Relaxed structures: Fm-3m Pd(111) on P21/c MoO2(10-1)

4 cells of Pd(111) on 1 of MoO2(10-1), with [1-21] along [010]; the film is strained by +1.9% and +1.0% in the plane and −1.2% along its normal. The learned potential PET-MAD placed the film on the substrate, for up to three pairs of terminations. DFT then relaxed up to 6 Å on each side of the interface, with the rest of the substrate held and the rest of the film rigid, and the same atoms of each slab alone.

The interface (Mo10O20Pd24), relaxed in r2SCAN+rVV10:
54
Lattice="4.8651 0 0 0 5.5687 0 0 0 38.4" pbc="T T F"
O 2.502 3.88 6.876
O 3.004 1.195 7.174
Mo 2.446 5.237 8.194
Mo 2.501 2.646 8.341
O 1.345 1.166 9.067
O 1.301 3.983 9.23
O 3.786 5.324 9.492
O 3.866 2.633 9.617
Mo 0.01 1.041 10.601
Mo 4.824 4.136 10.723
O 0.969 2.561 11.581
O 1.082 5.424 11.741
O 3.488 1.197 11.92
O 3.401 4.048 12.078
Mo 2.395 2.472 12.981
Mo 2.471 0.005 13.144
O 1.428 3.996 13.971
O 1.308 1.284 14.115
O 3.75 2.632 14.398
O 3.869 5.489 14.535
Mo 0.051 3.917 15.407
Mo 4.838 1.445 15.567
O 1.072 5.441 16.319
O 1.232 2.703 16.415
O 3.621 4.083 16.906
O 3.518 1.355 17.028
Mo 2.375 5.363 17.837
Mo 2.462 2.891 17.99
O 1.303 1.317 18.541
O 1.03 4.111 18.56
Pd 3.226 5.474 20.311
Pd 3.245 2.705 20.363
Pd 0.816 1.307 20.49
Pd 0.755 4.104 20.528
Pd 2.455 1.302 22.685
Pd 0.011 2.691 22.696
Pd 2.459 4.091 22.68
Pd 0 5.492 22.689
Pd 4.052 1.301 24.901
Pd 1.622 2.695 24.901
Pd 4.055 4.086 24.898
Pd 1.618 5.476 24.898
Pd 0.786 1.299 27.097
Pd 3.218 2.692 27.097
Pd 0.786 4.084 27.097
Pd 3.218 5.476 27.097
Pd 2.404 1.297 29.29
Pd 4.836 2.689 29.29
Pd 2.404 4.082 29.29
Pd 4.836 5.474 29.29
Pd 4.022 1.299 31.512
Pd 1.59 2.692 31.512
Pd 4.022 4.084 31.512
Pd 1.59 5.476 31.512

The strained slab of Fm-3m Pd(111) alone (Pd24), relaxed in r2SCAN+rVV10:
24
Lattice="4.8651 0 0 0 5.5687 0 0 0 25.6" pbc="T T F"
Pd 0.841 1.3 7.289
Pd 3.273 2.692 7.29
Pd 0.84 4.084 7.288
Pd 3.273 5.476 7.29
Pd 2.45 1.296 9.514
Pd 0.019 2.689 9.512
Pd 2.451 4.08 9.513
Pd 0.019 5.473 9.511
Pd 4.064 1.293 11.704
Pd 1.631 2.685 11.704
Pd 4.063 4.077 11.704
Pd 1.631 5.469 11.704
Pd 0.812 1.29 13.897
Pd 3.245 2.682 13.897
Pd 0.812 4.074 13.897
Pd 3.245 5.466 13.897
Pd 2.43 1.287 16.091
Pd 4.863 2.679 16.091
Pd 2.43 4.072 16.091
Pd 4.863 5.464 16.091
Pd 4.049 1.29 18.312
Pd 1.616 2.682 18.312
Pd 4.049 4.074 18.312
Pd 1.616 5.466 18.312
